Relaxed structures from a DFT study of an N vacancy near the interface of Si3N4 on the polar faces of Al0.25Ga0.75N

They can include metastable forms and reference structures, such as a clean host or a free molecule. Learned potentials proposed many of the starting structures, and made any amorphous part.

A periodic cell (Al20Ga55H21N145Si50, charge +2, net moment 1 μB), relaxed in r2SCAN:
291
Lattice="11.4786 0 0 -0.4415 11.4701 0 -0.3003 -0.2072 23.7841" pbc="T T T"
H 7.293 10.332 0.09
N 6.479 1.529 0.312
N 10.281 1.162 0.439
N 0.069 6.639 0.525
N 9.217 4.444 0.683
N 6.081 4.921 0.744
N 3.767 2.7 0.831
N 2.151 8.885 0.839
N 10.596 9.657 0.836
N 0.75 3.529 0.851
N 3.114 5.79 0.913
N 8.316 7.33 0.92
N 5.279 8.002 0.919
N 4.371 11.087 0.944
N 1.671 0.394 0.958
N 7.536 10.379 1.069
Ga 8.804 2.501 1.269
Ga 5.672 3.04 1.31
Ga 10.155 7.84 1.344
Al 9.311 10.956 1.343
Al 0.453 1.667 1.361
Ga 10.976 4.891 1.423
Ga 7.831 5.527 1.449
Ga 1.819 7.041 1.381
Al 0.87 10.171 1.435
Ga 3.372 0.858 1.508
Ga 2.573 4.104 1.481
Al 4.771 6.223 1.458
Ga 3.93 9.32 1.47
Ga 7.021 8.587 1.574
Ga 6.633 0.176 1.674
N 0.385 1.744 3.277
N 8.824 2.505 3.302
N 5.708 3.252 3.279
N 10.989 4.84 3.327
N 10.121 7.826 3.298
N 0.89 10.063 3.34
N 9.269 10.926 3.258
N 3.509 0.941 3.433
N 2.6 4.046 3.416
N 7.838 5.524 3.365
N 4.843 6.297 3.369
N 1.761 7.098 3.37
N 3.927 9.302 3.415
N 6.597 0.203 3.522
N 6.974 8.596 3.473
Al 3.059 5.816 3.947
Ga 1.698 0.432 3.954
Ga 10.135 1.227 3.977
Ga 7.046 2.028 4.012
Ga 3.931 2.739 3.995
Ga 0.825 3.505 3.985
Ga 9.229 4.286 3.976
Al 6.104 5.014 3.954
Ga -0.008 6.603 4.007
Ga 8.353 7.316 3.991
Al 5.235 8.057 4.023
Al 2.168 8.842 4.006
Ga 10.582 9.629 3.952
Ga 7.527 10.392 4.041
Ga 4.354 11.116 4.07
N 6.116 5.017 5.843
N 1.707 0.452 5.918
N 10.116 1.217 5.923
N 3.917 2.746 5.936
N 0.789 3.535 5.935
N 9.268 4.296 5.92
N 3.01 5.836 5.861
N 8.35 7.344 5.922
N 5.206 8.115 5.901
N 2.182 8.844 5.907
N 10.555 9.639 5.899
N 7.006 1.96 5.952
N -0.015 6.553 5.952
N 7.45 10.437 5.968
N 4.385 11.117 6.012
Ga 8.786 2.496 6.543
Ga 2.584 4.043 6.533
Al 10.998 4.798 6.537
Ga 7.879 5.545 6.505
Ga 4.79 6.305 6.52
Al 1.733 7.09 6.504
Ga 10.125 7.862 6.546
Ga 6.99 8.622 6.525
Al 3.908 9.352 6.54
Al 6.565 0.202 6.555
Ga 3.469 0.959 6.578
Ga 0.401 1.732 6.585
Ga 5.679 3.255 6.566
Ga 0.849 10.135 6.569
Ga 9.239 10.905 6.576
N 10.995 4.79 8.431
N 7.826 5.553 8.439
N 1.727 7.094 8.391
N 3.927 9.327 8.428
N 6.542 0.212 8.455
N 3.429 1.003 8.545
N 8.763 2.499 8.482
N 5.634 3.283 8.517
N 2.615 4.003 8.494
N 4.832 6.313 8.479
N 10.107 7.909 8.486
N 6.95 8.62 8.463
N 0.853 10.192 8.544
N 9.222 10.913 8.52
N 0.424 1.699 8.554
Ga 9.2 4.315 9.036
Ga -0.039 6.603 9.035
Ga 8.317 7.357 9.027
Al 5.227 8.088 9.035
Ga 10.094 1.234 9.13
Ga 6.983 1.993 9.11
Al 3.9 2.76 9.116
Ga 0.843 3.519 9.141
Al 6.109 5.035 9.059
Ga 3.023 5.814 9.088
Ga 2.158 8.853 9.118
Ga 7.434 10.403 9.092
Ga 4.316 11.132 9.071
Al 1.724 0.456 9.185
Ga 10.564 9.687 9.203
N 6.12 5.015 10.95
N 8.334 7.392 10.939
N 5.206 8.1 10.921
N 3.895 2.776 11.026
N 9.178 4.322 10.958
N 2.957 5.847 11.036
N -0.034 6.649 10.959
N 4.258 11.056 11.022
N 1.697 0.469 11.133
N 10.064 1.3 11.075
N 7.025 1.978 11.086
N 0.805 3.504 11.14
N 2.173 8.806 11.084
N 7.427 10.413 11.053
N 10.554 9.76 11.224
Ga 10.949 4.872 11.522
Ga 4.774 6.29 11.54
Ga 6.468 0.158 11.606
Al 8.773 2.586 11.577
Ga 5.67 3.251 11.639
Ga 7.848 5.632 11.584
Ga 10.085 7.909 11.616
Ga 6.974 8.607 11.572
Al 3.918 9.271 11.604
Ga 3.494 0.982 11.68
Al 0.342 1.721 11.668
Al 1.656 7.071 11.667
Ga 2.58 4.073 11.777
Ga 9.12 11.028 11.758
Ga 0.937 10.115 11.857
H 0.206 1.547 13.249
H 3.931 1.21 13.337
N 6.054 -0.056 13.436
N 8.902 2.966 13.38
N 4.98 6.155 13.439
N 10.755 5.207 13.45
N 8.035 5.796 13.507
N 1.364 7.147 13.543
N 9.962 7.831 13.519
N 6.954 8.33 13.475
N 4.031 8.709 13.559
N 5.537 3.194 13.72
N 2.902 4.312 13.659
N 8.954 0.015 13.819
N 1.567 9.835 13.798
H -0.054 4.542 13.863
Si 9.104 4.583 13.928
H 4.222 9.654 13.933
H 6.505 3.43 13.965
Si 8.357 7.436 14.017
Si 5.462 7.654 14.041
Si -0.245 6.838 14.105
Si 4.507 4.711 14.173
Si 5.47 1.326 14.35
H 0.411 2.683 14.271
Si 2.362 8.332 14.288
H 9.268 10.997 14.356
Si 8.765 1.737 14.539
Si 6.899 11.204 14.525
N 0.52 3.393 15.014
N 7.173 1.414 15.117
Si 2.142 3.914 15.123
Si 0.842 10.61 15.057
N 1.471 0.813 15.349
N 10.611 10.662 15.468
N 9.153 4.33 15.599
N 3.354 2.744 15.684
N 8.409 7.874 15.74
N 4.589 0.478 15.776
N 10.02 1.845 15.759
N 5.656 7.698 15.763
N 4.639 4.911 15.905
N -0.413 6.763 15.861
N 6.558 10.26 15.912
Si 10.564 3.458 16.005
N 2.78 7.979 15.987
Si -0.169 0.815 16.078
Si 2.971 1.182 16.099
H 9.005 5.127 16.201
N 1.929 5.2 16.332
Si 6.988 8.629 16.327
H 6.567 2.187 16.636
Si 4.583 3.397 16.703
Si 9.774 7.563 16.721
N 1.202 9.991 16.681
Si 4.341 7.905 16.767
Si 5.118 10.871 16.794
Si 0.449 5.711 17.004
Si 3.432 5.369 17.106
Si -0.444 10.191 17.08
N 5.922 2.603 17.342
Si 2.423 9.1 17.329
N 4.141 9.562 17.381
N 11.019 4.18 17.463
H 6.78 6.059 17.689
N 10.217 8.918 17.733
N -0.211 0.3 17.817
N 2.534 1.273 17.754
N 9.38 6.432 17.936
H 1.712 0.731 17.998
N 4.076 6.677 18.007
H 8.938 2.13 18.117
N 3.617 3.916 18.066
N 6.941 8.81 18.067
N 6.46 0.141 18.255
N 0.55 6.686 18.433
Si 7.914 6.003 18.625
Si 5.963 1.714 18.799
Si 2.809 2.604 18.757
Si 7.174 10.409 18.809
N 9.581 2.192 18.909
Si 10.027 3.873 18.899
N 1.99 8.754 19.017
Si 10.286 0.679 19.239
N 8.362 4.472 19.22
Si 10.539 6.462 19.235
N 8.838 10.68 19.327
Si 10.015 9.283 19.404
Si 6.454 8.089 19.607
N 4.224 1.889 19.7
Si 4.244 6.209 19.728
Si 1.551 7.239 19.739
N 1.564 3.028 19.885
N 10.954 4.906 19.932
Si 1.677 10.145 20.006
N 5.402 4.845 20.055
N 2.537 5.844 20.107
N 7.483 6.852 20.101
N 6.529 2.539 20.195
N 9.89 7.773 20.154
N -0.047 9.945 20.203
N 2.06 0.378 20.341
Si 7.132 4.147 20.336
N 4.881 7.805 20.317
N 6.5 9.738 20.266
Si 1.179 4.644 20.47
N 3.452 10.316 20.509
Si 4.955 3.247 20.597
Si 3.694 0.515 20.751
H -0.369 10.7 20.818
N 10.933 0.983 20.929
Si 1.071 1.631 20.896
Si 4.85 9.481 20.942
Si 8.704 7.375 21.322
H 0.164 8.246 21.328
N 0.718 7.393 21.383
Si 7.304 10.139 21.814
N 8.386 0.299 22.039
N 7.333 4.359 22.064
N 8.202 8.76 22.148
N 4.449 3.553 22.201
N 0.793 4.829 22.177
N 9.56 6.039 22.195
N 3.997 0.917 22.342
Si 9.832 1.265 22.394
N 1.592 2.263 22.412
N 10.103 3.049 22.385
H 5.348 6.085 22.406
N 5.543 10.297 22.374
H 7.63 0.819 22.508
Si -0.141 6.251 22.503
Si 8.965 4.422 22.711
Si 5.713 4.71 22.786
Si 3.31 2.4 22.916
Si 0.342 3.369 22.921
Si 5.175 0.106 23.284
H 1.882 8.662 23.602
H 10.26 9.446 23.596
H 7.953 7.269 23.696
H 5.025 7.83 23.684

A periodic cell (Al20Ga55H21N145Si50, charge +2, net moment 1 μB), relaxed in r2SCAN:
291
Lattice="11.4786 0 0 -0.4415 11.4701 0 -0.3003 -0.2072 23.7841" pbc="T T T"
H 7.289 10.284 0.044
N 10.208 1.163 0.475
N 0.059 6.591 0.517
N 7.004 1.942 0.748
N 9.183 4.378 0.679
N 6.077 4.984 0.749
N 3.859 2.666 0.799
N 0.766 3.48 0.825
N 2.134 8.87 0.84
N 10.572 9.649 0.815
N 4.295 11.078 0.799
N 1.643 0.385 0.926
N 3.112 5.773 0.906
N 8.307 7.341 0.903
N 5.25 8.012 0.929
N 7.485 10.394 1.025
Ga 8.747 2.471 1.258
Ga 10.15 7.824 1.326
Al 9.267 10.934 1.334
Al 0.416 1.645 1.364
Ga 5.705 3.145 1.405
Ga 2.597 4.068 1.442
Ga 10.97 4.837 1.398
Ga 7.835 5.543 1.44
Ga 1.804 7.014 1.375
Al 0.847 10.16 1.421
Ga 6.561 0.257 1.457
Ga 3.346 0.875 1.473
Al 4.76 6.238 1.46
Ga 3.904 9.303 1.511
Ga 6.997 8.601 1.561
N 8.793 2.495 3.248
N 9.236 10.919 3.239
N 0.364 1.733 3.269
N 5.669 3.299 3.347
N 10.972 4.824 3.302
N 10.108 7.821 3.279
N 0.867 10.06 3.324
N 6.532 0.192 3.382
N 3.49 0.941 3.396
N 2.585 4.036 3.386
N 7.825 5.527 3.355
N 4.823 6.308 3.369
N 1.743 7.091 3.361
N 3.901 9.307 3.423
N 6.953 8.594 3.458
Ga 1.683 0.426 3.942
Ga 9.207 4.271 3.95
Al 3.043 5.809 3.934
Ga 10.554 9.628 3.936
Ga 10.104 1.225 3.95
Ga 7.003 1.999 3.951
Ga 3.907 2.741 3.997
Ga 0.813 3.499 3.966
Al 6.09 5.039 3.975
Ga -0.028 6.59 3.988
Ga 8.339 7.323 3.978
Al 5.219 8.06 4.02
Al 2.139 8.839 4
Ga 7.464 10.415 3.982
Ga 4.346 11.129 4.046
N 2.997 5.837 5.85
N 1.693 0.454 5.902
N 10.098 1.224 5.896
N 6.989 1.954 5.908
N 3.897 2.747 5.932
N 0.776 3.538 5.916
N 9.253 4.294 5.895
N 6.107 5.036 5.856
N -0.031 6.553 5.935
N 8.338 7.353 5.908
N 5.19 8.124 5.894
N 2.163 8.847 5.897
N 10.538 9.645 5.882
N 7.423 10.451 5.925
N 4.369 11.126 5.99
Al 6.548 0.209 6.538
Ga 8.764 2.497 6.519
Ga 5.67 3.257 6.541
Ga 2.568 4.047 6.527
Al 10.982 4.799 6.52
Ga 7.874 5.554 6.497
Ga 4.774 6.316 6.519
Al 1.718 7.092 6.493
Ga 10.113 7.867 6.534
Ga 6.978 8.637 6.505
Al 3.892 9.361 6.527
Ga 9.213 10.911 6.546
Ga 3.453 0.961 6.57
Ga 0.384 1.734 6.565
Ga 0.831 10.139 6.558
N 6.534 0.222 8.439
N 10.987 4.799 8.415
N 7.824 5.564 8.429
N 1.718 7.106 8.38
N 6.944 8.632 8.445
N 3.916 9.339 8.417
N 3.419 1.01 8.534
N 0.415 1.706 8.536
N 8.754 2.51 8.46
N 5.629 3.292 8.496
N 2.605 4.014 8.485
N 4.823 6.326 8.475
N 10.101 7.918 8.474
N 0.844 10.201 8.532
N 9.211 10.922 8.496
Ga 9.194 4.323 9.027
Al 6.105 5.045 9.043
Ga -0.045 6.612 9.027
Ga 8.311 7.37 9.017
Al 5.221 8.104 9.024
Ga 10.083 1.243 9.112
Ga 6.977 2.004 9.095
Al 3.895 2.769 9.098
Ga 0.832 3.527 9.127
Ga 3.014 5.826 9.078
Ga 2.149 8.865 9.114
Ga 7.427 10.414 9.079
Ga 4.308 11.142 9.061
Al 1.715 0.464 9.175
Ga 10.555 9.699 9.189
N 6.121 5.03 10.935
N 8.333 7.406 10.93
N 5.207 8.122 10.913
N 3.896 2.788 11.005
N 9.18 4.337 10.95
N 2.956 5.865 11.024
N -0.029 6.665 10.953
N 7.429 10.427 11.04
N 4.258 11.071 11.012
N 1.695 0.48 11.123
N 10.061 1.313 11.059
N 7.028 1.993 11.072
N 0.801 3.515 11.127
N 2.171 8.826 11.086
N 10.553 9.775 11.215
Ga 10.951 4.889 11.517
Ga 4.776 6.31 11.522
Ga 6.47 0.173 11.592
Al 8.776 2.602 11.571
Ga 5.67 3.264 11.619
Ga 7.848 5.647 11.579
Ga 10.086 7.923 11.607
Ga 6.977 8.623 11.567
Al 3.918 9.289 11.603
Ga 3.494 0.997 11.669
Al 0.34 1.732 11.658
Al 1.661 7.088 11.67
Ga 9.121 11.043 11.749
Ga 2.581 4.085 11.751
Ga 0.932 10.133 11.866
H 0.209 1.539 13.237
H 3.935 1.222 13.32
N 6.065 -0.042 13.421
N 8.921 2.983 13.376
N 10.768 5.233 13.445
N 4.987 6.181 13.419
N 8.046 5.816 13.504
N 1.38 7.17 13.548
N 9.972 7.855 13.511
N 6.964 8.349 13.474
N 2.912 4.324 13.626
N 4.032 8.733 13.565
N 5.546 3.212 13.698
N 8.974 0.024 13.814
N 1.555 9.852 13.832
H 6.514 3.449 13.941
H -0.043 4.564 13.857
Si 9.12 4.604 13.923
H 4.229 9.678 13.936
Si 8.371 7.458 14.017
Si 5.468 7.676 14.038
Si 4.515 4.73 14.136
Si -0.232 6.866 14.103
Si 5.488 1.343 14.336
H 0.415 2.678 14.255
Si 2.365 8.362 14.31
H 9.278 11.003 14.354
Si 8.786 1.751 14.536
Si 6.912 11.221 14.511
N 0.527 3.4 14.984
N 7.187 1.433 15.092
Si 2.144 3.927 15.085
Si 0.85 10.61 15.115
N 1.477 0.819 15.372
N 10.623 10.664 15.539
N 9.18 4.354 15.593
N 3.356 2.765 15.662
N 8.433 7.907 15.743
N 4.607 0.497 15.764
N 10.041 1.854 15.751
N 5.663 7.731 15.762
N 4.644 4.942 15.86
N -0.393 6.811 15.861
N 6.565 10.283 15.898
Si 10.58 3.466 15.993
N 2.784 8.048 16.02
Si -0.158 0.829 16.109
Si 2.989 1.202 16.09
H 9.044 5.153 16.195
N 1.926 5.238 16.267
Si 7.005 8.659 16.317
H 6.605 2.269 16.594
Si 4.586 3.436 16.669
Si 9.803 7.615 16.734
Si 4.347 7.95 16.766
N 1.223 10.024 16.766
Si 5.145 10.907 16.793
Si 3.426 5.412 17.033
Si 0.473 5.749 16.989
Si -0.422 10.228 17.158
N 5.942 2.663 17.296
N 11.061 4.179 17.45
Si 2.451 9.153 17.434
N 4.174 9.6 17.435
H 6.849 6.061 17.644
N 2.592 1.302 17.748
N 10.24 8.949 17.799
N -0.189 0.349 17.869
N 9.442 6.448 17.925
N 3.603 3.978 18.015
N 4.063 6.691 17.969
H 1.874 0.668 18.07
N 6.973 8.837 18.054
N 6.503 0.187 18.23
N 0.617 6.748 18.42
Si 7.973 6.013 18.596
Si 6.015 1.771 18.743
Si 2.832 2.657 18.722
Si 7.178 10.431 18.83
Si 10.074 3.874 18.878
N 9.609 2.215 19.032
N 8.421 4.499 19.228
Si 10.603 6.477 19.226
N 2.117 8.801 19.189
Si 10.318 0.68 19.279
N 8.849 10.69 19.383
H 8.715 2.243 19.52
Si 10.04 9.284 19.49
N 4.268 2.018 19.634
Si 6.475 8.093 19.567
Si 4.259 6.147 19.654
Si 1.612 7.218 19.774
N 1.592 2.969 19.884
N 11.019 4.92 19.898
N 5.443 4.846 20.004
N 2.571 5.798 20.106
N 7.503 6.847 20.066
N 6.611 2.565 20.154
N 4.901 7.721 20.23
N 9.918 7.74 20.169
N 2.245 0.257 20.328
Si 7.158 4.21 20.317
N 6.436 9.734 20.251
N -0.057 9.892 20.402
Si 1.683 10.004 20.378
Si 1.208 4.597 20.462
Si 3.931 0.53 20.565
Si 5.025 3.268 20.581
Si 1.198 1.525 20.9
H -0.394 10.705 20.941
N 11.028 0.897 20.993
Si 4.751 9.251 21.007
Si 8.718 7.326 21.309
N 0.734 7.323 21.395
H 0.167 8.169 21.354
N 3.157 9.794 21.54
Si 7.254 10.053 21.806
N 8.35 0.238 22.048
N 7.343 4.37 22.053
N 8.2 8.707 22.122
N 4.175 0.884 22.234
N 4.515 3.537 22.183
N 0.815 4.762 22.167
N 9.575 5.982 22.186
Si 9.827 1.213 22.411
N 1.698 2.202 22.404
N 10.112 2.993 22.371
H 5.352 6.071 22.368
N 5.518 9.962 22.425
H 7.593 0.768 22.507
Si -0.128 6.183 22.493
Si 8.971 4.375 22.705
Si 5.733 4.713 22.795
Si 3.44 2.328 22.878
Si 0.393 3.29 22.892
Si 4.075 10.805 22.869
H 1.896 8.638 23.603
H 10.236 9.434 23.575
H 7.938 7.284 23.678
H 4.989 7.857 23.695

A periodic cell (Al20Ga55H21N145Si50, net moment 1 μB), relaxed in r2SCAN:
291
Lattice="11.4786 0 0 -0.4415 11.4701 0 -0.3003 -0.2072 23.7841" pbc="T T T"
H 7.414 10.432 0.085
N 0.025 6.566 0.513
N 9.146 4.363 0.707
N 10.059 1.193 0.76
N 6.947 1.954 0.818
N 3.822 2.642 0.769
N 0.741 3.436 0.805
N 6.037 4.976 0.75
N 4.244 11.06 0.823
N 3.072 5.758 0.933
N 8.265 7.336 0.911
N 5.199 8.009 0.924
N 2.077 8.865 0.862
N 10.504 9.665 0.873
N 1.578 0.387 1.002
N 7.436 10.403 1.091
Ga 10.112 7.814 1.313
Al 0.345 1.643 1.425
Ga 8.675 2.473 1.353
Ga 5.638 3.146 1.408
Ga 2.553 4.034 1.404
Ga 10.948 4.802 1.378
Ga 7.8 5.537 1.431
Al 4.727 6.233 1.444
Ga 1.76 7.005 1.362
Al 0.792 10.153 1.444
Ga 6.491 0.255 1.459
Ga 3.302 0.87 1.468
Ga 6.947 8.603 1.538
Ga 3.853 9.294 1.522
Al 9.203 10.938 1.467
N 0.326 1.733 3.33
N 8.736 2.503 3.338
N 10.943 4.81 3.301
N 10.078 7.81 3.286
N 9.197 10.901 3.346
N 6.491 0.186 3.406
N 3.456 0.936 3.407
N 5.62 3.3 3.366
N 2.55 4.024 3.375
N 7.791 5.525 3.361
N 4.795 6.304 3.368
N 1.71 7.083 3.367
N 3.866 9.297 3.442
N 0.829 10.047 3.355
N 6.916 8.589 3.455
Ga 1.651 0.419 3.945
Al 3.014 5.797 3.909
Ga 10.062 1.229 3.99
Ga 6.95 1.996 3.97
Ga 3.866 2.737 3.999
Ga 0.786 3.5 3.976
Ga 9.175 4.279 3.965
Al 6.057 5.036 3.974
Ga -0.059 6.576 3.98
Ga 8.304 7.321 3.968
Al 5.188 8.053 4.017
Al 2.107 8.826 4.007
Ga 10.525 9.606 3.968
Ga 7.412 10.405 4.005
Ga 4.308 11.123 4.051
N 2.976 5.827 5.843
N 1.671 0.445 5.917
N 10.073 1.22 5.937
N 6.956 1.948 5.934
N 3.869 2.74 5.942
N 0.756 3.535 5.933
N 9.233 4.298 5.916
N 6.085 5.032 5.861
N -0.052 6.544 5.938
N 8.316 7.351 5.909
N 5.169 8.117 5.898
N 2.142 8.836 5.909
N 10.519 9.632 5.913
N 7.393 10.442 5.951
N 4.342 11.118 6.002
Al 6.52 0.202 6.549
Ga 8.736 2.497 6.526
Ga 5.642 3.254 6.544
Ga 2.547 4.043 6.529
Al 10.964 4.795 6.528
Ga 7.851 5.554 6.498
Ga 4.751 6.309 6.515
Al 1.699 7.08 6.488
Ga 10.093 7.854 6.54
Ga 6.956 8.627 6.51
Al 3.871 9.353 6.529
Ga 3.429 0.954 6.576
Ga 0.367 1.729 6.573
Ga 0.814 10.13 6.568
Ga 9.19 10.902 6.556
N 6.519 0.215 8.45
N 10.979 4.794 8.423
N 7.811 5.561 8.433
N 1.71 7.095 8.378
N 3.908 9.331 8.419
N 3.408 1.003 8.54
N 0.407 1.7 8.546
N 8.741 2.508 8.469
N 5.614 3.289 8.501
N 2.596 4.009 8.489
N 4.813 6.321 8.476
N 10.092 7.907 8.482
N 6.935 8.624 8.452
N 0.836 10.192 8.542
N 9.2 10.913 8.506
Ga 9.184 4.323 9.026
Al 6.095 5.04 9.047
Ga -0.051 6.605 9.032
Ga 8.302 7.362 9.023
Al 5.213 8.098 9.026
Ga 10.073 1.237 9.111
Ga 6.963 2 9.094
Al 3.883 2.761 9.104
Ga 0.826 3.521 9.134
Ga 3.007 5.819 9.082
Ga 2.143 8.854 9.115
Ga 7.416 10.407 9.083
Ga 4.294 11.135 9.071
Al 1.707 0.456 9.184
Ga 10.547 9.691 9.196
N 9.183 4.341 10.946
N 6.125 5.022 10.938
N 8.338 7.399 10.933
N 5.213 8.118 10.911
N 3.893 2.78 11.005
N 2.962 5.86 11.025
N -0.021 6.659 10.955
N 7.428 10.423 11.04
N 4.255 11.063 11.016
N 1.69 0.47 11.123
N 10.059 1.31 11.055
N 7.027 1.99 11.064
N 0.807 3.511 11.131
N 2.179 8.813 11.08
N 10.556 9.768 11.217
Ga 10.956 4.884 11.522
Ga 4.782 6.31 11.525
Ga 6.467 0.172 11.589
Al 8.775 2.604 11.557
Ga 5.666 3.253 11.616
Ga 7.851 5.644 11.592
Ga 10.093 7.915 11.613
Ga 6.984 8.618 11.57
Al 3.924 9.283 11.611
Ga 3.485 0.988 11.705
Al 0.339 1.726 11.656
Al 1.669 7.081 11.676
Ga 2.591 4.08 11.761
Ga 9.124 11.038 11.753
Ga 0.945 10.121 11.869
H 0.198 1.553 13.231
H 3.861 1.187 13.3
N 6.092 -0.018 13.42
N 8.921 2.991 13.352
N 10.788 5.226 13.448
N 5.027 6.185 13.411
N 8.069 5.816 13.512
N 9.998 7.843 13.511
N 6.997 8.35 13.471
N 2.946 4.342 13.624
N 1.405 7.155 13.551
N 4.069 8.72 13.562
N 5.579 3.2 13.693
N 9.01 0.01 13.784
N 1.619 9.828 13.796
H 6.554 3.445 13.906
H -0.021 4.558 13.86
Si 9.139 4.599 13.928
H 4.249 9.664 13.943
Si 8.4 7.461 14.032
Si 5.505 7.677 14.048
Si 4.55 4.738 14.135
Si -0.206 6.86 14.116
H 0.474 2.704 14.25
Si 2.402 8.341 14.318
H 9.327 10.994 14.323
Si 5.577 1.358 14.379
Si 8.837 1.747 14.503
Si 6.953 11.207 14.497
N 0.583 3.416 14.986
N 7.255 1.426 15.083
Si 2.198 3.945 15.1
Si 0.928 10.598 15.078
N 1.561 0.811 15.287
N 10.697 10.646 15.436
N 3.424 2.78 15.639
N 9.21 4.338 15.593
N 10.116 1.859 15.66
N 8.468 7.912 15.747
N 4.674 0.521 15.763
N 4.698 4.958 15.844
N 5.697 7.739 15.764
N -0.358 6.812 15.865
N 6.602 10.278 15.876
Si -0.088 0.821 16.006
Si 10.626 3.466 15.992
N 2.817 8.049 16.02
Si 3.041 1.217 16.057
H 9.07 5.135 16.2
N 1.981 5.241 16.292
Si 7.042 8.665 16.339
H 6.716 2.311 16.594
Si 4.667 3.447 16.648
N 1.266 10.024 16.734
Si 9.842 7.629 16.752
Si 4.377 7.965 16.77
Si 5.209 10.919 16.809
Si 3.492 5.412 17.049
Si 0.515 5.758 17.007
Si -0.394 10.242 17.092
N 6.034 2.694 17.274
N -0.382 4.206 17.435
N 4.204 9.619 17.414
Si 2.476 9.17 17.467
H 6.892 6.072 17.633
N -0.155 0.378 17.706
N 2.62 1.344 17.695
N 10.289 8.973 17.786
N 9.472 6.469 17.938
N 3.711 3.973 17.994
N 4.107 6.705 17.966
H 2.002 0.649 18.087
N 7.013 8.865 18.056
N 6.586 0.208 18.202
N 0.641 6.767 18.43
Si 7.991 6.059 18.614
Si 6.087 1.789 18.727
Si 2.957 2.65 18.706
N 9.581 2.256 18.835
Si 7.283 10.466 18.837
Si 10.089 3.901 18.86
Si 10.418 0.777 19.138
N 2.143 8.821 19.223
N 8.458 4.559 19.266
Si 10.628 6.498 19.256
N 8.945 10.764 19.309
H 8.705 2.249 19.352
Si 10.09 9.343 19.501
N 4.389 1.953 19.582
Si 6.479 8.172 19.604
Si 4.298 6.232 19.683
Si 1.633 7.237 19.793
N 1.784 3.027 19.876
N -0.411 4.916 19.885
N 5.457 4.869 20.026
N 6.674 2.599 20.136
N 2.612 5.837 20.118
N 7.487 6.882 20.069
N 2.395 0.231 20.247
N 4.889 7.848 20.196
N 9.909 7.78 20.175
N 6.567 9.786 20.248
Si 7.179 4.248 20.33
Si 4.105 0.382 20.507
Si 1.277 4.595 20.462
N -0.043 9.924 20.456
Si 1.699 10.009 20.476
N -0.249 1.023 20.598
Si 5.061 3.251 20.56
Si 1.322 1.52 20.764
H -0.345 10.873 20.8
Si 4.604 9.504 20.851
Si 8.705 7.335 21.321
N 0.707 7.279 21.389
H 0.165 8.145 21.389
N 2.978 9.657 21.741
Si 7.177 10.004 21.865
N 7.327 4.373 22.075
N 8.293 0.16 22.203
N 4.199 0.825 22.212
N 4.523 3.487 22.162
N 0.8 4.696 22.161
N 9.564 5.941 22.173
N 8.145 8.655 22.202
H 7.492 0.77 22.405
N 1.707 2.141 22.353
N 10.071 2.895 22.438
H 5.302 6.047 22.378
N 5.432 9.947 22.375
Si -0.147 6.125 22.47
Si 9.802 1.061 22.681
Si 8.957 4.319 22.719
Si 3.434 2.254 22.828
Si 0.363 3.183 22.844
Si 5.706 4.689 22.785
Si 3.973 10.721 22.876
H 1.874 8.673 23.624
H 10.15 9.502 23.632
H 7.904 7.308 23.684
H 4.924 7.893 23.69
